Relaxed structures: In0.6875Ga0.3125As/In0.625Al0.25Ga0.125As on In0.75Al0.25As(001)

Each layer is strained to the substrate's lattice, and an alloy is one quasirandom cell.

Bulk In0.625Al0.25Ga0.125As, strained in its (001) plane (4 Al, 16 As, 2 Ga and 10 In atoms), relaxed in r2SCAN+rVV10:
32
Lattice="8.4584 0 0 0 8.4584 0 0 0 11.7257" pbc="T T T"
Ga 4.266 4.267 0.785
Al 8.425 4.265 0.781
In 4.269 8.422 0.783
In 8.419 8.421 0.782
As 2.115 4.338 2.092
As 6.348 4.234 2.207
As 2.115 8.357 2.254
As 6.344 0.004 2.375
Al 6.342 2.148 3.62
In 2.116 2.155 3.613
Ga 2.117 6.311 3.595
Al 6.342 6.316 3.608
As 4.23 6.333 4.928
As 8.457 6.332 4.925
As 4.339 2.12 5.04
As 8.348 2.12 5.038
In 4.265 4.264 6.534
In 8.421 4.264 6.533
In 4.264 8.419 6.549
In 8.422 8.418 6.548
As 2.114 4.228 8.006
As 2.114 0.001 8.065
As 6.344 4.339 8.124
As 6.342 8.349 8.181
In 2.114 2.149 9.583
In 6.345 2.147 9.586
In 2.113 6.311 9.58
Al 6.345 6.308 9.581
As 4.337 6.246 11.018
As 8.348 6.241 11.02
As 0.002 2.214 11.139
As 4.228 2.213 11.136

A superlattice of the two layers (7 Al, 48 As, 10 Ga and 31 In atoms), relaxed in r2SCAN:
96
Lattice="8.4584 0 0 0 8.4584 0 0 0 35.3522" pbc="T T T"
In 4.239 4.242 0.64
In 8.449 4.246 0.647
Ga 4.244 8.444 0.619
In 8.453 8.442 0.65
As 2.236 0.003 2.086
As 6.229 8.452 2.104
As 2.118 4.225 2.159
As 6.341 4.231 2.177
In 2.16 2.108 3.692
In 6.301 2.108 3.696
In 2.163 6.349 3.68
In 6.303 6.349 3.678
As 0.002 2.103 5.195
As 8.452 6.356 5.159
As 4.229 2.219 5.322
As 4.245 6.245 5.288
In 8.438 4.249 6.73
In 4.247 8.444 6.728
In 8.434 8.44 6.725
Ga 4.247 4.253 6.754
As 2.217 4.327 8.171
As 2.113 8.362 8.217
As 6.339 0.002 8.299
As 6.238 4.23 8.252
In 2.148 2.114 9.619
Ga 6.302 2.106 9.629
Ga 2.153 6.351 9.612
Ga 6.309 6.353 9.621
As 0.003 6.336 10.901
As 8.358 2.121 10.981
As 4.231 6.442 11.028
As 4.321 2.011 11.107
In 4.246 4.245 12.496
In 8.439 4.249 12.483
Ga 4.252 8.438 12.533
In 8.443 8.438 12.499
As 2.208 0 13.966
As 2.11 4.225 13.994
As 6.347 4.236 14.028
As 6.255 8.446 14
In 2.132 2.124 15.548
In 2.133 6.331 15.541
In 6.328 2.124 15.561
In 6.329 6.332 15.557
As 0.005 2.197 17.105
As 4.226 2.208 17.137
As 4.236 6.25 17.115
As 8.455 6.261 17.083
Ga 4.244 4.243 18.548
Al 8.444 4.244 18.509
In 8.44 8.446 18.545
In 4.248 8.446 18.558
As 6.356 4.227 19.937
As 2.104 4.308 19.866
As 2.111 8.376 20.045
As 6.348 0.006 20.119
Ga 2.113 6.305 21.349
Al 6.345 6.312 21.349
Al 6.345 2.147 21.373
In 2.111 2.155 21.417
As 4.234 6.328 22.679
As 8.452 6.328 22.682
As 4.352 2.12 22.81
As 8.333 2.119 22.814
In 4.27 4.267 24.299
In 8.416 4.267 24.299
In 4.268 8.412 24.312
In 8.417 8.411 24.314
As 2.112 0.002 25.83
As 2.113 4.229 25.767
As 6.344 4.341 25.893
As 6.343 8.347 25.954
In 2.11 6.309 27.346
In 2.111 2.153 27.352
In 6.348 2.151 27.356
Al 6.347 6.306 27.35
As 4.338 6.243 28.778
As 8.346 6.232 28.795
As 0.001 2.224 28.92
As 4.229 2.217 28.903
Ga 4.267 4.273 30.278
Al 8.421 4.271 30.306
In 4.274 8.419 30.265
In 8.414 8.419 30.269
As 2.13 4.352 31.601
As 6.327 4.239 31.732
As 2.117 8.348 31.722
As 6.343 0 31.863
In 2.136 2.14 33.075
Al 6.325 2.131 33.126
Ga 2.137 6.333 33.106
Al 6.329 6.335 33.13
As 0.007 6.333 34.417
As 8.371 2.126 34.481
As 4.23 6.42 34.495
As 4.317 2.033 34.559
